Relaxed point defects in BiIn2Te3 (Immm)

Each is one defect in a periodic cell, named by the atoms that it adds and removes. Nearby atoms may have rearranged, and its site needn't be the most stable one. Unless it was free, the lattice is the bulk crystal's, which may come from another functional.

One interstitial Ga atom (Bi12GaIn24Te36), relaxed in r2SCAN+rVV10 with the lattice free:
73
Lattice="0 -12.7004 0.0881 -13.3648 19.0506 -0.1321 26.7297 -57.0559 -13.136" pbc="T T T"
Te 17.809 -53.885 -13.155
Te 17.812 -47.535 -13.199
Te 13.357 -41.115 -13.232
Te 22.264 -60.166 -13.1
Te 11.128 -37.593 -11.486
In 11.128 -41.284 -11.185
In 11.128 -34.647 -11.077
In 15.586 -47.547 -10.971
Te 15.604 -44.386 -10.977
In 15.584 -41.201 -10.982
Te 15.543 -38.022 -11.02
Te 20.078 -57.073 -10.888
In 20.035 -53.897 -10.927
Te 20.017 -50.736 -10.933
In 20.037 -47.551 -10.938
Te 11.128 -44.261 -10.926
Ga 11.128 -39.26 -9.318
Te 4.469 -22.223 -8.868
In 17.791 -38.09 -8.774
Te 8.922 -34.919 -8.793
Te 13.335 -34.919 -8.793
In 8.854 -31.751 -8.761
In 13.402 -31.751 -8.761
In 8.755 -25.268 -8.802
Te 17.787 -47.624 -8.692
In 17.83 -44.44 -8.73
In 13.501 -37.969 -8.714
Te 8.783 -28.723 -8.737
Te 13.473 -41.423 -8.649
Te 2.26 -12.735 -6.666
Te 11.128 -31.755 -6.564
Bi 6.647 -28.618 -6.58
Te 6.729 -25.423 -6.585
Bi 2.244 -22.268 -6.625
Bi 6.66 -22.23 -6.603
Te 2.163 -19.073 -6.629
Te 6.632 -19.085 -6.622
Bi 2.231 -15.88 -6.647
Bi 11.128 -34.917 -6.469
Bi 11.128 -28.569 -6.522
Te 11.128 -25.356 -6.337
In -0.009 -12.677 -4.464
Te -4.47 -3.151 -4.479
In 4.478 -25.404 -4.364
Te 4.468 -22.241 -4.356
In 4.413 -19.053 -4.408
Te -0.004 -15.852 -4.391
Te 4.423 -15.891 -4.4
Te 0.004 -9.51 -4.441
In -4.466 -6.327 -4.429
In -0.008 -6.327 -4.429
In 8.9 -31.728 -4.332
Te 8.887 -28.561 -4.309
Te -6.755 0.027 -2.351
Te 2.282 -12.674 -2.263
In -6.719 3.186 -2.271
Te -6.683 6.368 -2.277
In 2.234 -15.844 -2.15
Te -2.237 -12.654 -2.239
In -2.237 -9.496 -2.194
In 2.245 -9.515 -2.183
Te -2.237 -6.321 -2.164
Te 2.209 -6.332 -2.189
In -6.708 -3.144 -2.238
In -2.237 -3.137 -2.231
Bi -4.541 0.066 -0.132
Te -4.488 3.254 -0.067
Bi -8.896 6.353 -0.065
Bi -8.942 12.703 -0.109
Bi 0.067 -12.634 -0.044
Te 0.014 -9.446 0.021
Bi -4.489 -6.307 0.034
Bi 0.015 -6.307 0.034
